Relaxed structures: amorphous Sn57Hf24In11W8 oxide

A learned potential made each cell by melting and quenching, and DFT then relaxed it at 0 K.

A cell of the glass, with its volume free (Hf8In4O69Sn19W3), relaxed in r2SCAN+rVV10:
103
Lattice="11.0838 0 0 0 11.0838 0 0 0 11.0838" pbc="T T T"
Sn 3.194 0.609 0.12
O 0.655 8.761 0.056
O 3.817 4.638 0.232
Hf 2.621 8.433 0.355
O 9.565 9.93 0.36
O 0.935 3.369 0.45
O 9.499 1.589 0.585
Sn 7.96 0.086 0.666
Sn 10.038 7.84 0.653
O 1.224 0.51 0.788
Sn 1.785 5.055 0.83
O 6.685 4.468 0.942
O 4.931 7.676 0.872
O 6.665 9.633 0.91
Sn 5.081 3.237 1.021
O 8.18 7.047 1.063
O 6.705 1.825 1.168
O 0.136 6.286 1.29
O 3.402 10.057 1.379
O 3.634 1.884 1.6
Hf 8.25 3.105 1.561
Sn 0.199 1.99 1.703
Hf 6.567 7.744 2.065
O 2.281 8.007 2.36
O 10.411 8.353 2.632
O 8.112 0.235 2.713
O 9.982 3.141 2.752
O 2.045 5.285 2.829
O 10.856 0.366 2.899
O 4.936 3.405 3.117
O 1.586 2.406 3.206
Hf 0.686 6.944 3.269
O 5.216 8.794 3.314
O 7.849 8.891 3.303
Sn 9.582 10.002 3.385
O 4.691 0.103 3.501
O 7.76 3.639 3.459
Hf 3.26 9.473 3.452
Sn 3.585 1.766 3.636
O 6.267 6.416 3.551
Sn 6.507 10.445 3.735
O 2.388 0.056 4.238
O 10.819 5.361 4.247
Sn 6.207 4.503 4.299
Sn 1.443 4.081 4.384
Sn 9.395 3.925 4.716
In 0.558 0.926 4.77
O 6.74 1.064 4.8
O 1.036 8.029 4.862
O 3.132 2.983 5.172
Sn 5.47 7.522 5.153
O 3.581 8.13 5.169
O 10.07 10.6 5.208
O 0.041 2.972 5.354
O 6.416 9.362 5.448
O 7.916 5.12 5.506
O 4.948 5.546 5.513
O 2.274 5.331 5.67
O 5.896 3.313 6.021
O 8.622 2.546 6.145
W 6.994 1.732 6.434
Sn 2.055 7.213 6.4
Hf 3.806 4.326 6.72
O 0.606 0.882 6.907
O 6.456 7.212 6.905
O 9 8.652 7.045
O 7.794 0.07 7.121
O 5.446 1.122 7.338
Sn 7.047 9.141 7.331
In 9.859 10.727 7.278
In 6.882 5.161 7.379
O 0.436 6.57 7.411
O 2.187 8.936 7.459
O 4.985 9.475 7.621
O 2.315 3.239 7.727
O 3.305 6.155 7.735
O 3.06 0.427 7.839
W 0.98 2.158 8.177
Sn 10.255 7.707 8.248
O 7.235 2.566 8.323
O 5.037 4.491 8.388
W 3.398 9.894 8.359
O 10.754 3.357 8.492
O 8.367 4.787 8.696
O 10.914 9.543 8.688
O 10.191 0.959 9.028
Sn 5.862 1.251 9.254
O 7.284 9.222 9.281
Hf 8.993 2.741 9.385
Sn 4.139 5.958 9.609
O 1.573 1.442 9.688
O 3.874 8.234 9.677
O 6.059 6.664 9.767
O 9.527 7.07 9.94
O 7.676 0.899 9.97
O 2.305 10.152 10.044
O 4.796 10.683 9.965
O 4.498 2.146 10.363
Sn 5.743 8.716 10.365
Hf 0.139 10.688 10.359
In 7.825 5.693 10.502
O 2.349 6.492 10.625
O 8.996 3.96 10.99

A cell of the glass, with its volume free (Hf8In4O66Sn19W2), relaxed in r2SCAN+rVV10:
99
Lattice="10.636 0 0 0 10.636 0 0 0 10.636" pbc="T T T"
O 1.062 8.53 0.202
O 5.068 4.433 0.373
O 1.03 0.525 0.644
O 9.312 9.863 0.585
O 6.717 8.09 0.749
In 8.082 6.272 0.866
In 10.565 4.375 1.135
O 2.579 2.862 1.278
O 10.118 6.372 1.329
O 3.737 9.474 1.289
Sn 4.773 0.671 1.364
In 3.222 4.917 1.449
O 3.057 6.963 1.354
O 8.337 4.162 1.734
Sn 10.345 8.269 1.777
Sn 10.231 0.826 2
Sn 6.327 4.03 2.015
O 6.121 2.045 2.183
O 0.019 2.775 2.466
O 6.803 6.025 2.557
Sn 6.637 8.193 2.689
O 6.136 10.151 2.725
O 8.561 7.803 2.854
Sn 3.167 8.266 2.896
O 8.602 1.435 3.033
O 3.734 1.25 3.109
O 1.844 4.559 3.121
O 4.685 4.609 3.097
O 10.066 9.798 3.066
O 1.17 8.074 3.171
Sn 2.12 2.551 3.252
O 4.964 7.785 3.536
O 1.07 0.873 3.582
O 10.101 4.878 3.942
Sn 6.944 0.814 3.977
Hf 9.334 3.028 4.227
In 8.401 6.075 4.22
O 2.953 6.591 4.206
O 3.005 9.647 4.339
Hf 0.892 9.733 4.56
Sn 1.131 5.891 4.655
Sn 4.818 6.016 4.661
O 7.614 4.069 4.798
O 5.588 1.741 5.097
O 6.662 6.84 5.1
O 10.089 7.058 5.064
O 2.74 2.564 5.236
Sn 3.799 0.76 5.26
O 8.132 1.734 5.51
O 0.09 2.678 5.53
O 7.126 9.819 5.5
O 4.992 4.405 5.875
O 1.475 8.115 5.864
O 9.963 10.029 5.973
O 1.939 0.155 6.17
O 1.915 5.136 6.414
O 4.391 7.464 6.371
Hf 6.622 3.111 6.456
Sn 6.295 8.155 6.637
O 4.481 10.072 6.671
Sn 10.253 8.093 6.805
Sn 8.287 0.212 6.903
Sn 3.381 3.709 6.877
Sn 0.913 1.664 6.993
O 8.298 7.702 7.064
Hf 2.913 8.717 7.148
O 3.999 1.844 7.351
O 6.727 1.307 7.641
O 8.28 4.006 7.61
O 9.651 1.736 7.835
O 10.415 6.315 7.78
O 6.358 6.306 7.878
O 0.808 9.032 8.085
O 1.663 3.221 8.182
O 5.758 3.755 8.223
O 6.381 9.319 8.298
Hf 8.403 6.078 8.391
Hf 4.991 0.431 8.548
O 3.59 4.906 8.517
Hf 1.455 5.464 8.583
O 2.408 7.206 8.638
O 8.957 10.075 8.683
O 1.34 0.767 8.773
O 3.586 9.518 8.974
W 9.105 3.037 9.086
W 5.389 5.287 9.233
O 9.689 4.786 9.594
Sn 0.184 9.985 9.69
O 8.59 7.526 9.776
O 7.17 5.251 9.938
O 4.709 6.87 9.855
O 7.807 2.43 10.004
Hf 7.503 9.328 10.007
O 3.895 1.375 10.185
Sn 1.963 2.083 10.169
O 10.522 2.59 10.306
O 6.035 0.071 10.44
Sn 3.128 8.134 10.357
O 1.628 4.906 10.53

A cell of the glass, with its volume free (Hf8In4O69Sn19W3), relaxed in r2SCAN+rVV10:
103
Lattice="11.0992 0 0 0 11.0992 0 0 0 11.0992" pbc="T T T"
Hf 3.316 7.732 0.049
O 0.972 2.88 0.091
O 8.351 7.629 0.295
O 10.67 6.275 0.426
O 6.571 0.518 0.525
O 1.695 8.492 0.764
Sn 0.587 10.156 0.805
O 6.378 5.514 0.886
O 4.157 3.748 1.024
O 2.062 5.599 0.962
O 4.101 9.764 1.041
O 10.257 0.576 1.094
Sn 5.718 2.283 1.249
W 9.992 7.552 1.49
Hf 6.731 7.525 1.639
O 4.481 7.274 1.661
In 8.294 0.225 1.838
Hf 0.506 2.073 1.905
O 1.667 0.27 2.055
Sn 4.712 5.339 2.205
O 4.319 1.234 2.269
O 10.775 3.993 2.339
O 7.101 9.435 2.279
O 7.379 2.14 2.424
O 10.608 9.175 2.382
O 8.641 7.049 2.555
O 2.089 3.073 2.769
Hf 1.351 5.131 2.814
Sn 3.487 10.506 2.78
O 0.236 6.854 2.871
O 5.29 3.631 3.184
O 6.061 6.465 3.322
O 10.412 1.855 3.542
O 3.185 5.731 3.502
O 2.438 8.92 3.483
Sn 3.68 2.419 3.851
O 8.569 10.832 3.875
O 8.168 4.642 3.974
Sn 0.573 8.498 4.085
O 4.903 9.538 4.072
Sn 9.913 3.753 4.238
Sn 6.963 2.933 4.301
In 3.899 7.6 4.403
Sn 6.97 9.626 4.354
O 3.045 0.592 4.547
O 5.487 1.612 4.7
O 0.568 4.627 4.733
O 0.386 10.417 4.922
Sn 9.877 0.665 5.084
Sn 6.898 6.09 5.137
O 7.423 7.97 5.205
O 10.098 8.137 5.196
O 8.628 2.288 5.287
O 2.935 3.539 5.347
O 1.864 7.51 5.524
O 6.322 4.191 5.712
O 4.95 6.419 5.758
O 0.543 1.771 5.866
Hf 1.803 0.147 6.122
O 6.827 10.6 6.069
Hf 5.193 0.554 6.389
Sn 1.164 3.67 6.43
O 10.086 4.101 6.518
In 4.413 4.494 6.525
O 8.187 6.032 6.722
O 9.541 10.779 6.849
Sn 10.347 8.911 6.956
O 3.603 10.533 6.967
O 4.204 2.215 7.063
O 2.407 5.339 7.181
W 2.079 7.135 7.369
O 1.233 9.472 7.435
O 3.629 7.844 7.541
O 0.099 7.124 7.569
W 9.002 4.844 7.781
O 6.378 1.267 7.94
O 1.75 0.939 7.986
In 8.226 0.527 8.334
O 0.751 3.502 8.331
O 7.983 3.576 8.351
O 5.208 4.299 8.422
O 9.372 8.41 8.666
Sn 4.917 2.344 8.926
Sn 2.729 10.483 8.863
O 7.169 6.279 9.083
O 9.86 1.313 9.212
O 9.891 5.535 9.205
O 7.092 10.041 9.337
Hf 0.603 1.859 9.415
O 1.78 7.207 9.38
O 3.049 2.799 9.591
Sn 7.591 8.129 9.582
O 4.337 0.507 9.678
Hf 10.887 7.228 9.678
O 3.826 9.089 9.72
Sn 5.885 5.141 10.077
O 1.302 11.025 10.234
O 3.98 5.835 10.33
O 6.096 3.049 10.511
Sn 5.422 10.229 10.678
Sn 2.662 4.211 10.826
O 5.971 8.241 10.882
O 10.395 8.787 11.025

A cell of the glass, with its volume free (Hf8In2O66Sn19W3), relaxed in r2SCAN+rVV10:
98
Lattice="10.8007 0 0 0 10.8007 0 0 0 10.8007" pbc="T T T"
Sn 9.464 7.148 0.048
O 4.869 5.107 0.207
O 9.939 10.154 0.493
O 3.415 7.907 0.627
O 3.164 0.811 0.874
O 0.288 7.996 0.876
O 7.879 7.997 0.972
Hf 7.886 10.046 0.978
O 5.692 2.271 1.143
O 9.055 3.235 1.168
O 5.842 10.493 1.249
O 10.052 5.604 1.283
O 2.161 5.861 1.41
O 3.195 3.448 1.593
Sn 5.157 4.112 1.94
W 0.371 9.43 1.991
O 8.188 0.843 2.141
O 0.689 2.971 2.061
Hf 2.258 1.732 2.305
O 6.696 5.453 2.338
O 0.475 0.519 2.351
O 2.09 9.214 2.432
Sn 8.625 4.805 2.526
Hf 2.961 7.283 2.622
Hf 6.144 0.991 2.802
Sn 9.771 1.95 2.756
O 4.903 7.976 2.788
In 1.16 4.809 2.869
Sn 6.856 7.496 2.888
O 7.322 9.47 2.976
O 4.063 5.385 3.333
O 10.183 8.907 3.344
O 8.171 3.058 3.499
O 8.568 6.678 3.507
O 5.526 2.989 3.606
O 1.1 6.863 3.573
O 4.425 0.082 3.734
O 10.176 4.826 3.979
O 3.003 2.319 4.132
O 0.123 2.217 4.483
Sn 10.222 6.917 4.646
Sn 4.787 9.06 4.574
O 6.749 0.739 4.704
O 3.113 7.989 4.746
O 9.308 0.28 4.825
Hf 3.898 4.104 4.875
O 1.896 4.519 4.928
O 6.459 8.086 4.967
In 7.906 9.662 5.117
O 1.848 10.648 5.116
Hf 7.084 2.693 5.204
Sn 3.59 0.966 5.521
Sn 0.103 0.591 5.824
Hf 0.032 3.824 5.822
O 6.513 4.548 5.767
O 9.363 8.245 5.942
O 4.967 2.467 5.957
O 8.874 3.304 5.996
O 4.109 9.982 6.301
O 9.724 5.65 6.357
Sn 2.2 8.934 6.357
O 0.941 7.228 6.605
O 3.846 4.744 6.837
O 0.309 2.122 7.033
O 7.19 2.008 7.22
O 7.08 10.007 7.162
O 3.012 1.788 7.327
Sn 7.873 4.567 7.282
O 0.635 9.969 7.261
O 1.157 4.345 7.537
Sn 2.348 5.942 7.485
O 3.272 7.804 7.642
Sn 9.649 7.181 7.696
Sn 4.704 3.01 7.913
O 7.728 6.443 8.062
W 7.443 0.535 8.246
O 9.244 0.448 8.319
O 6.144 4.29 8.521
Sn 1.539 2.521 8.593
O 8.938 3.658 8.725
O 5.568 1.436 8.93
O 9.536 8.563 9.18
O 10.325 6.091 9.344
Sn 0.051 10.151 9.273
O 3.366 3.207 9.417
O 2.704 6.178 9.432
O 5.194 7.471 9.423
O 1.705 8.904 9.523
O 4.195 9.912 9.629
O 0.957 1.016 9.719
Sn 6.302 5.911 9.686
W 3.456 8.273 9.693
O 7.248 10.711 9.982
O 0.974 3.771 10.182
Hf 9.798 4.223 10.339
Sn 4.849 0.763 10.678
Sn 2.784 4.663 10.739
O 7.995 5.58 10.652

A cell of the glass, with its volume free (Hf8In4O66Sn19W2), relaxed in r2SCAN+rVV10:
99
Lattice="10.8672 0 0 0 10.8672 0 0 0 10.8672" pbc="T T T"
O 0.227 1.814 0.15
Hf 10.497 5.995 0.242
O 6.323 9.452 0.174
O 9.327 10.399 0.349
O 5.669 1.837 0.432
O 10.607 8.242 0.444
O 1.595 6.543 0.738
O 8.536 2.263 0.819
O 7.906 7.676 0.793
W 5.503 0.113 0.914
O 3.113 4.445 0.912
O 8.628 5.051 1.182
O 2.655 2.075 1.274
O 0.384 4.208 1.257
O 5.583 5.826 1.266
O 1.834 9.561 1.408
Sn 10.164 2.524 1.92
Hf 10.638 9.828 2.05
O 4.112 10.764 2
O 6.816 10.697 2.214
O 10.391 6.421 2.436
Sn 7.225 8.719 2.352
Sn 1.507 5.677 2.62
O 10.632 0.785 2.731
W 3.346 2.856 2.746
O 5.185 8.37 2.651
Sn 3.216 9.069 2.777
O 5.158 2.528 2.855
O 3.065 6.997 2.909
Sn 8.647 5.281 3.121
Sn 5.028 6.339 3.118
O 9.127 8.926 3.135
O 7.158 6.856 3.264
O 1.821 3.858 3.423
O 9.849 3.716 3.511
O 0.832 8.917 3.601
O 4.21 4.552 3.713
O 2.978 1.601 3.911
O 7.028 4.646 4.322
Sn 10.469 7.605 4.416
O 0.865 5.98 4.562
O 3.286 9.662 4.63
Sn 5.61 3.341 4.742
O 9.078 6.206 4.857
O 5.12 6.803 5.084
O 0.706 2.146 5.338
Hf 0.255 4.07 5.328
In 2.047 0.442 5.379
O 5.868 1.544 5.414
Hf 7.13 6.609 5.473
O 7.395 8.505 5.714
O 9.283 3.303 5.984
In 3.75 8.205 6.061
O 10.199 8.228 6.331
In 10 1.391 6.534
O 4.815 4.174 6.503
O 0.39 10.614 6.472
O 8.21 0.253 6.628
O 1.896 4.243 6.719
O 3.147 1.441 6.816
O 1.935 7.344 6.803
O 10.446 5.196 7.138
Sn 8.586 9.222 7.076
Sn 6.428 1.066 7.245
O 7.424 5.675 7.22
O 2.782 9.794 7.171
Sn 3.395 3.242 7.601
O 4.937 7.659 7.609
Hf 0.93 9.009 7.623
O 7.097 2.953 7.657
Sn 8.804 4.118 7.755
O 5.262 10.369 7.79
In 5.417 5.656 7.921
Sn 1.349 5.754 7.987
O 4.913 2.001 8.54
O 9.852 2.26 8.457
Hf 3.326 0.335 8.572
O 9.929 9.554 8.597
O 7.462 8.825 8.731
O 3.339 5.212 8.78
O 0.827 7.379 9.114
O 2.442 2.289 9.166
Hf 5.434 8.853 9.247
O 7.427 0.939 9.366
O 1.72 9.985 9.374
Sn 6.524 2.739 9.68
O 8.122 4.169 9.674
O 0.674 4.751 9.689
O 5.892 6.878 9.732
O 9.04 6.593 9.783
O 5.617 4.504 9.897
Sn 9.322 1.261 10.124
Sn 8.927 8.677 10.176
O 4.36 10.513 10.203
O 3.683 7.812 10.396
Sn 1.757 8.398 10.638
Sn 1.649 3.246 10.726
Sn 4.11 5.819 10.698
Hf 7.313 5.805 10.708

A cell of the glass, with its volume free (Hf8In4O69Sn19W3), relaxed in r2SCAN+rVV10:
103
Lattice="10.8601 0 0 0 10.8601 0 0 0 10.8601" pbc="T T T"
O 8.009 0.239 0.063
Sn 5.157 7.324 0.053
O 7.093 6.468 0.163
O 6.19 9.119 0.211
Sn 9.737 10.128 0.192
O 0.253 0.874 0.294
O 8.314 3.451 0.423
O 8.827 8.329 0.356
O 3.308 1.868 0.475
O 0.543 8.842 0.562
W 4.525 3.315 1.225
O 0.336 3.502 1.228
O 3.142 4.427 1.184
O 6.593 1.915 1.504
O 1.36 6.379 1.526
Sn 6.534 10.703 1.45
Sn 3.211 0.14 1.713
O 5.777 4.453 1.862
Sn 7.707 7.463 1.91
O 5.521 7.356 2.134
O 9.706 10.775 2.11
Hf 0.003 1.65 2.239
O 2.779 8.984 2.157
Sn 7.605 3.607 2.359
O 4.901 10.385 2.526
Hf 1.536 4.579 2.612
O 4.209 2.2 2.697
O 8.332 5.565 2.674
O 7.523 9.408 2.71
Sn 1.125 7.921 2.767
O 1.744 0.726 2.925
O 9.501 7.823 3.104
O 9.163 2.638 3.152
Sn 4.271 8.337 3.478
O 0.762 3.036 3.731
O 0.433 5.891 3.815
Sn 9.342 9.805 3.787
O 3.115 4.315 3.911
O 2.627 7.149 3.901
O 0.484 9.29 4.049
O 6.705 3.607 4.184
O 10.415 0.771 4.338
Sn 9.426 6.176 4.388
O 3.13 9.785 4.677
In 4.366 2.451 4.766
O 4.731 6.519 4.923
O 7.516 6.744 4.867
O 5.445 9.056 4.908
Hf 1.441 0.115 5.032
Sn 10.145 2.713 5.062
Sn 6.133 5.199 5.168
Sn 2.879 5.712 5.333
O 5.6 0.844 5.418
O 8.454 9.886 5.534
O 9.433 4.586 5.682
O 3.124 0.967 5.855
O 1.497 4.416 6.126
O 9.831 7.505 6.126
W 4.413 10.197 6.109
O 4.937 3.828 6.161
O 8.55 2.313 6.266
In 7.372 0.632 6.423
In 7.437 8.171 6.359
O 0.406 1.783 6.549
O 1.625 7.115 6.537
O 0.66 9.795 6.616
O 3.655 8.819 7.007
O 6.186 9.671 6.984
O 6.803 5.373 7.097
W 0.341 8.123 7.202
O 3.653 5.608 7.286
Sn 8.297 3.978 7.369
O 4.636 0.166 7.998
Sn 1.982 4.184 7.973
Hf 5.166 4.333 8.284
O 6.781 3.113 8.365
O 7.516 0.558 8.464
Sn 10.851 1.398 8.494
O 3.559 3.056 8.466
Hf 3.442 7.289 8.462
O 7.721 8.246 8.469
O 1.914 0.806 8.692
O 9.017 5.085 8.819
O 10.393 7.518 8.802
O 1.698 8.387 8.751
O 5.07 8.252 9.028
O 9.215 2.449 9.137
O 0.676 3.275 9.144
O 1.831 5.765 9.119
Hf 6.256 9.919 9.075
O 10.339 10.351 9.066
Sn 3.756 1.226 9.453
O 4.812 5.82 9.521
Sn 8.615 6.937 9.691
In 1.525 10.065 9.949
Hf 7.238 2.022 10.073
O 5.626 0.684 10.276
O 5.338 3.235 10.365
Sn 10.061 3.984 10.409
Hf 1.075 7.007 10.472
O 3.141 7.454 10.601
O 3.388 10.332 10.664
O 10.155 5.948 10.839
